Relaxed structures: amorphous Ta53Si24Al23 oxide

A learned potential made each cell by melting and quenching, and DFT then relaxed it at 0 K.

A cell of the glass, with its volume free (Al7O69Si8Ta17), relaxed in r2SCAN+rVV10:
101
Lattice="10.9694 0 0 0 10.9694 0 0 0 10.9694" pbc="T T T"
O 4.791 5.151 0.07
Si 4.706 6.79 0.108
Si 3.705 3.96 0.424
O 10.657 5.068 0.425
Al 1.203 5.894 0.741
O 10.377 9.113 0.771
O 2.381 4.662 0.937
O 7.396 5.213 0.998
Al 8.604 9.065 1.033
Ta 5.842 1.878 1.118
O 9.072 1.905 1.336
Ta 10.358 3.28 1.307
O 4.54 0.567 1.532
O 2.524 9.477 1.5
Ta 4.357 9.674 1.496
O 4.558 3.185 1.569
O 4.279 7.324 1.592
O 8.27 7.58 1.916
O 1.509 7.111 1.965
Ta 0.659 9.115 2.09
O 8.301 10.438 2.08
O 0.584 2.604 2.534
O 9.402 4.432 2.537
Si 8.458 0.978 2.551
O 6.946 1.663 2.622
Ta 8.151 5.873 2.653
Al 3.061 6.892 2.85
O 0.57 10.83 2.752
O 5.291 9.287 3.098
O 10.657 8.416 3.518
Al 0.203 1.28 3.646
O 6.565 5.346 3.565
O 3.161 5.407 3.676
O 9.394 1.322 3.868
O 3.092 2.79 4.135
O 3.587 0.189 4.16
O 3.131 8.102 4.172
O 9.012 6.45 4.386
Si 3.346 4.281 4.774
Ta 4.571 9.618 4.835
Si 2.971 1.439 4.961
O 1.312 1.008 5.122
Si 6.407 4.725 5.069
O 7.433 3.443 5.174
Ta 10 7.783 5.228
O 4.878 4.221 5.33
O 0.746 6.649 5.358
O 8.558 9.096 5.399
O 5.922 10.89 5.358
O 10.32 3.464 5.568
O 0.702 9.117 5.807
Ta 2.161 7.68 5.946
O 5.819 8.519 5.88
O 2.198 4.335 5.964
Ta 8.734 2.443 6.126
O 6.762 5.924 6.086
O 8.407 0.6 6.203
O 3.099 9.578 6.23
Al 1.552 10.544 6.304
O 3.852 6.658 6.364
Ta 7.236 9.996 6.417
O 3.403 1.447 6.517
Ta 0.655 3.767 6.974
Ta 5.491 6.901 7.208
O 9.896 7.714 7.192
O 10.428 2.139 7.548
O 7.864 2.794 7.729
O 1.924 7.436 7.809
O 1.325 0.089 7.946
O 7.489 8.52 7.921
O 10.956 5.006 8.117
O 6.723 10.915 8.106
O 5.302 2.332 8.216
O 1.824 2.833 8.177
O 5.13 8.286 8.404
Ta 3.513 1.962 8.458
O 5.875 5.549 8.531
Ta 9.251 8.585 8.757
O 10.057 10.26 8.779
Ta 6.951 1.587 9.027
Ta 10.543 1.217 9.244
O 3.448 0.275 9.324
Si 2.144 7.518 9.381
Si 1.941 10.599 9.403
O 8.601 4.952 9.509
Al 6.341 8.735 9.634
O 8.73 1.254 9.665
Al 10.29 5.607 9.675
O 1.902 9.058 9.771
O 9.695 7.241 9.898
O 3.533 7.079 10.032
O 3.556 2.96 10.139
Ta 6.9 5.036 10.146
O 1.105 6.502 10.069
O 7.93 9.161 10.347
O 0.984 0.45 10.394
O 10.746 2.708 10.435
O 6.553 3.136 10.487
O 6.227 7.065 10.546
O 6.284 0.743 10.644
O 5.165 9.3 10.881

A cell of the glass, with its volume free (Al8O68Si8Ta16), relaxed in r2SCAN+rVV10:
100
Lattice="10.9477 0 0 0 10.9477 0 0 0 10.9477" pbc="T T T"
Al 10.735 8.186 0.016
O 6.623 10.721 0.143
Ta 1.66 2.448 0.275
Al 4.954 6.464 0.29
O 5.716 8.174 0.317
Ta 9.356 2.5 0.393
O 4.435 4.656 0.404
O 9.629 6.623 0.442
O 0.707 4.238 0.537
O 3.239 7.136 0.492
Si 2.073 10.359 0.592
O 3.659 10.077 0.881
O 6.637 5.673 0.97
O 5.863 2.75 1.079
O 8.93 4.28 1.278
Al 6.652 1.198 1.438
O 7.771 8.752 1.548
O 8.357 1.466 1.591
Ta 10.701 5.46 1.6
Ta 5.232 9.53 1.682
O 2.768 2.354 1.779
O 10.858 2.242 1.908
O 1.203 6.543 1.888
Al 5.472 4.377 1.988
O 10.44 8.834 2.049
O 1.32 10.747 2.001
O 4.553 5.969 2.311
O 5.841 0.122 2.551
Ta 3.009 7.048 2.603
Si 8.939 8.351 2.602
O 9.061 6.727 2.856
O 4.442 8.444 2.918
Si 0.727 9.598 2.984
O 1.901 8.553 3.239
O 6.719 4.583 3.392
O 10.78 4.672 3.364
Al 3.3 2.231 3.479
Ta 0.038 2.847 3.643
O 4.676 3.362 3.58
Al 7.801 5.912 3.818
O 8.672 9.143 3.972
O 2.662 5.982 4.13
O 1.751 2.618 4.225
O 0.121 10.268 4.307
O 3.717 0.855 4.511
O 6.963 7.276 4.506
O 9.535 2.216 4.585
Si 5.905 3.79 4.643
O 6.832 2.531 5.106
O 8.713 5.201 5.15
Si 7.706 8.562 5.157
Si 2.423 5.951 5.723
O 6.827 9.751 5.736
O 5.523 4.772 5.829
O 2.671 9.41 5.937
Si 0.004 10.587 5.927
Ta 8.334 1.786 6.085
O 1.29 7.052 6.102
Ta 3.188 0.338 6.206
O 2.08 4.457 6.235
O 9.478 0.237 6.25
O 1.229 0.637 6.274
O 8.686 7.949 6.359
O 3.704 6.435 6.564
Ta 8.741 6.105 6.743
Si 1.656 8.486 6.788
O 0.224 9.256 6.839
O 3.212 2.006 7.197
O 9.039 3.025 7.205
Al 5.917 9.472 7.183
O 5.788 7.756 7.262
O 4.623 10.615 7.287
O 7.105 1.072 7.416
Ta 5.281 6 7.516
O 7.221 5.558 7.631
O 10.152 5.5 7.752
Ta 2.467 3.59 7.9
O 0.729 3.107 8.293
Al 10.119 3.841 8.331
O 4.537 4.118 8.274
O 2.34 8.301 8.265
O 2.296 5.387 8.779
O 6.872 9.709 8.792
Ta 6.775 0.714 9.211
O 4.689 6.492 9.375
O 5.196 1.581 9.616
Ta 2.397 6.998 9.632
O 6.717 4.227 9.832
O 7.657 7.058 9.814
O 2.899 3.089 9.929
O 9.282 4.017 9.867
O 8.169 1.652 9.954
Ta 5.001 3.459 10.023
O 0.609 6.946 9.992
O 9.347 9.124 10.366
O 10.847 1.825 10.482
Ta 7.528 8.833 10.49
O 2.115 0.695 10.6
Ta 8.041 5.389 10.686
O 1.317 9.095 10.936

A cell of the glass, with its volume free (Al7O67Si7Ta17), relaxed in r2SCAN+rVV10:
98
Lattice="11.1375 0 0 0 11.1375 0 0 0 11.1375" pbc="T T T"
O 10.638 0.48 0.041
Ta 6.074 7.287 0.204
O 2.045 10.548 0.261
O 4.355 6.346 0.602
O 6.989 5.758 0.702
Si 7.769 4.314 0.756
O 1.613 7.724 0.938
O 4.177 1.182 1.028
Ta 3.317 4.819 1.031
O 2.356 2.89 1.115
Ta 3.645 10.449 1.103
O 9.296 4.642 1.169
Ta 0.491 0.165 1.575
O 6.125 8.206 1.816
O 7.145 3.379 1.942
O 3.51 9.036 2.298
O 10.14 7.074 2.394
O 10.924 9.846 2.385
O 2.367 0.289 2.543
O 2.444 5.721 2.488
O 11.078 1.557 2.623
O 4.212 3.781 2.563
O 5.861 10.569 2.747
Ta 3.043 2.097 2.804
Ta 2.353 7.563 2.826
Ta 9.857 5.308 2.892
Si 6.757 9.176 2.934
O 8.324 9.31 2.895
Al 9.923 8.636 3.17
Si 7.73 2.887 3.394
O 7.345 1.347 3.648
O 9.263 3.233 3.564
O 0.202 4.495 3.61
O 5.389 5.825 3.721
O 4.679 1.626 3.775
Si 5.919 0.612 3.879
O 0.88 7.95 3.866
Al 11.093 2.718 3.993
O 1.84 2.565 4.057
Al 5.124 4.148 4.052
O 8.571 5.797 4.135
O 3.463 7.421 4.351
O 6.278 8.575 4.364
O 6.858 3.742 4.535
Ta 5.277 7.161 5.011
O 9.918 8.51 5.043
O 5.882 11.121 5.36
Al 7.736 5.123 5.487
Al 0.381 7.711 5.523
O 10.589 2.012 5.561
O 4.366 3.814 5.613
O 0.152 6.111 6.097
O 6.496 6.174 6.092
Si 9.316 9.293 6.372
O 7.804 9.797 6.418
O 10.265 10.62 6.44
O 1.398 8.731 6.515
Si 10.033 1.081 6.715
O 4.404 7.734 6.697
O 8.878 4.754 6.783
Ta 6.794 0.243 6.999
O 8.402 1.259 6.997
O 2.047 0.569 7.206
O 5.642 1.746 7.285
O 1.025 3.558 7.308
Ta 4.723 3.464 7.39
Ta 10.899 4.876 7.472
O 9.553 8.206 7.56
Ta 1.996 9.962 7.756
O 6.418 4.13 7.93
O 3.951 5.253 8.018
Al 1.507 2.061 8.107
O 10.804 1.29 8.172
O 3.315 2.691 8.415
Ta 4.029 7.037 8.352
O 3.771 9.553 8.455
O 6.232 10.444 8.588
Ta 8.11 4.573 8.74
O 9.826 3.863 8.838
O 0.329 5.959 8.869
O 8.341 6.35 9.108
O 0.758 10.041 9.075
O 2.416 7.564 9.263
O 9.2 10.151 9.336
O 5.489 7.231 9.45
Si 4.847 10.34 9.411
Al 10.608 0.066 9.507
Ta 9.041 8.289 9.462
O 4.262 0.662 9.7
O 1.584 1.844 9.886
O 7.605 3.72 10.414
Ta 3.313 2.13 10.515
Ta 1.095 6.908 10.456
O 10.486 7.797 10.505
O 7.547 8.309 10.636
O 4.211 3.784 10.706
O 4.85 9.575 10.878
O 1.767 5.26 11.075

A cell of the glass, with its volume free (Al7O69Si8Ta17), relaxed in r2SCAN+rVV10:
101
Lattice="11.2598 0 0 0 11.2598 0 0 0 11.2598" pbc="T T T"
O 7.522 4.735 0.053
O 0.022 1.892 0.308
O 1.213 6.696 0.495
O 9.536 0.063 0.849
Si 5.566 1.775 0.831
Si 10.9 6.653 0.842
O 3.343 8.152 0.87
O 6.849 0.803 0.992
Al 2.667 1.208 0.964
O 4.292 0.953 1.402
O 5.696 3.278 1.447
Ta 0.447 3.607 1.359
O 10.603 5.121 1.394
O 1.469 0.11 1.615
Ta 6.188 5.137 1.571
Ta 7.127 10.226 1.65
O 2.344 2.85 1.715
O 5.68 9.168 1.895
Ta 10.984 0.581 2.023
O 10.752 7.588 2.188
Al 4.427 7.981 2.19
O 4.936 6.302 2.316
O 8.602 9.235 2.255
O 7.662 6.107 2.357
O 10.868 2.338 2.665
Si 2.61 3.158 3.33
O 10.585 10.582 3.349
O 1.415 4.295 3.441
O 7.12 11.004 3.447
Ta 9.956 8.691 3.473
O 6.518 4.42 3.705
O 3.977 3.843 3.785
O 3.968 8.501 3.816
O 5.662 1.935 3.866
O 2.392 1.704 3.991
Ta 7.69 6.032 4.302
Si 6.157 0.519 4.426
Si 5.435 3.432 4.423
O 8.554 7.719 4.373
O 9.362 5.067 4.608
O 4.841 10.919 4.808
O 5.963 6.755 4.918
Si 3.843 9.671 4.9
Al 1.57 5.193 5.008
O 2.797 6.413 4.987
O 2.323 10.265 4.969
O 10.954 8.567 5.074
O 0.204 1.758 5.42
Ta 1.801 0.723 5.542
O 7.022 0.898 5.743
O 0.223 5.978 5.8
Ta 4.344 7.028 5.778
O 5.479 3.568 6.011
O 2.224 4.022 6.083
O 4.129 8.844 6.291
O 7.831 5.716 6.395
Ta 9.62 5.291 6.505
Al 0.12 7.653 6.463
O 3.009 1.614 6.629
O 10.013 3.521 6.99
O 0.756 0.148 7.211
O 9.225 0.809 7.175
Ta 10.784 1.792 7.224
Si 2.642 3.107 7.295
O 4.442 6.211 7.435
O 1.095 8.622 7.518
Ta 7.302 0.716 7.558
O 10.183 6.935 7.585
O 6.702 10.186 7.627
Al 5.565 3.278 7.733
O 5.33 1.287 7.892
O 7.289 2.652 8.16
O 1.31 2.798 8.184
O 3.855 3.429 8.289
O 2.837 10.864 8.675
Ta 1.187 9.972 8.774
O 6.071 4.641 8.896
O 8.991 5.178 8.899
O 8.239 8.157 8.942
O 10.774 1.787 9.198
Al 9.409 6.91 9.206
O 8.053 0.019 9.391
Ta 4.263 0.757 9.374
Ta 4.81 6.197 9.423
O 5.613 7.858 9.389
Ta 6.878 9.321 9.381
O 10.85 10.61 9.64
Ta 7.8 3.96 9.684
O 3.031 6.656 9.874
O 5.22 10.584 9.902
Al 1.045 2.432 9.968
O 1.648 8.854 10.234
Ta 9.552 0.707 10.316
O 8.685 2.431 10.426
O 2.522 1.461 10.461
O 5.266 2.012 10.488
O 10.055 7.026 10.801
O 1.061 3.946 10.888
Si 2.342 7.605 11.034
O 7.441 9.512 11.136
O 5.28 5.733 11.157

A cell of the glass, with its volume free (Al7O69Si8Ta17), relaxed in r2SCAN+rVV10:
101
Lattice="11.1308 0 0 0 11.1308 0 0 0 11.1308" pbc="T T T"
O 6.165 4.9 0.345
O 1.71 5.995 0.345
O 8.753 2.694 0.632
O 2.966 8.539 0.642
O 3.741 11.029 0.566
O 8.988 7.186 0.671
O 6.271 0.289 1.022
O 3.616 4.289 1.22
O 6.465 8.456 1.16
O 0.259 8.614 1.341
Ta 10.477 2.642 1.435
O 6.384 2.852 1.535
O 10.661 0.653 1.596
Si 3.289 9.869 1.586
O 10.462 4.689 1.681
Al 5.215 4.463 1.864
Si 6.475 1.344 2.217
O 1.251 2.643 2.233
Ta 9.321 6.031 2.187
O 5.129 6.265 2.367
O 1.953 10.336 2.358
Ta 0.033 10.214 2.495
O 4.402 9.363 2.629
O 9.256 9.649 2.622
O 7.838 5.066 2.694
O 7.897 1.081 2.946
Ta 5.652 7.91 2.852
O 5.285 1.306 3.27
O 9.873 2.767 3.378
O 7.459 7.652 3.451
O 5.343 3.988 3.6
O 9.896 6.967 3.668
Ta 1.505 2.535 4.018
O 0.526 0.732 4.122
Si 8.612 2.017 4.064
Al 6.941 4.6 4.096
Ta 8.854 8.73 4.196
O 10.991 9.39 4.324
O 1.421 4.404 4.443
O 7.452 2.995 4.638
O 3.208 2.133 4.681
O 5.04 7.886 4.789
Ta 5.094 2.375 4.884
O 7.547 9.899 4.854
O 9.252 1.096 5.271
O 6.731 5.666 5.424
Si 10.843 1.062 5.539
O 5.892 1.004 5.814
O 0.399 2.51 5.752
Al 11.079 9.345 6.054
Ta 0.773 4.686 6.215
O 9.538 8.548 6.192
Al 6.715 10.656 6.198
O 5.192 3.724 6.27
O 10.092 4.759 6.431
O 1.312 6.452 6.638
Ta 5.226 7.898 6.607
O 0.122 11.044 6.62
Si 6.279 4.833 6.74
O 7.036 8.072 6.875
O 5.208 9.863 6.934
O 3.461 7.728 7.34
O 7.584 4.166 7.385
O 0.974 8.866 7.351
O 7.79 10.876 7.528
O 1.705 3.821 7.552
Al 8.588 8.011 7.608
O 5.55 6.019 7.679
Si 1.898 7.542 7.695
O 4.165 1.536 8.094
O 9.043 6.467 8.167
Al 4.456 10.974 8.204
O 10.146 2.787 8.315
Ta 9.239 4.629 8.296
O 2.849 10.319 8.351
Ta 1.062 10.698 8.633
O 1.385 1.359 8.979
O 10.227 0.032 9.072
Ta 0.656 3.208 9.148
O 8.563 8.922 9.108
O 5.594 3.838 9.183
O 1.663 7.257 9.243
Al 4.174 2.742 9.291
O 10.96 4.944 9.268
Ta 8.442 10.992 9.263
O 7.599 1.571 9.708
O 5.458 10.655 9.669
Ta 5.74 5.675 9.776
O 2.731 3.748 9.943
O 8.045 4.485 9.902
O 6.647 7.336 9.859
O 0.955 9.582 10.144
O 4.005 5.987 10.291
O 5.042 1.98 10.675
Ta 7.118 3.041 10.772
Si 5.128 0.378 11.001
O 0.293 2.831 10.974
Ta 7.803 8.408 10.976
Si 2.917 4.956 11.089
Ta 1.386 7.893 11.073
O 8.233 10.235 11.07
